Relaxed surfaces of SbRu3 (P63/mmc)

Miller indices refer to the conventional cell with roughly a = 5.6 Å, c = 4.5 Å. A slab's termination, or an adsorbate's site, needn't be the most stable one. Unless it was free, the lattice is the bulk crystal's, which may come from another functional.

A (10-10) slab (18 Ru and 6 Sb atoms, net moment 1.9 μB), relaxed in r2SCAN:
24
Lattice="4.4387 0 0 0 5.6093 0 0 0 27.374" pbc="T T F"
Sb 1.103 2.961 6.959
Ru 1.103 0.142 7.521
Ru 3.323 4.681 7.87
Ru 3.323 1.916 8.081
Ru 1.103 3.808 9.44
Ru 1.103 1.046 9.708
Ru 3.323 5.484 10.152
Sb 3.323 2.718 10.563
Sb 1.103 5.467 12.065
Ru 1.103 2.714 12.174
Ru 3.323 4.164 12.821
Ru 3.323 1.291 12.861
Ru 1.103 1.291 14.496
Ru 1.103 4.164 14.535
Ru 3.323 2.714 15.182
Sb 3.323 5.467 15.292
Sb 1.103 2.718 16.793
Ru 1.103 5.484 17.204
Ru 3.323 1.046 17.649
Ru 3.323 3.808 17.917
Ru 1.103 1.916 19.275
Ru 1.103 4.681 19.487
Ru 3.323 0.142 19.835
Sb 3.323 2.961 20.398
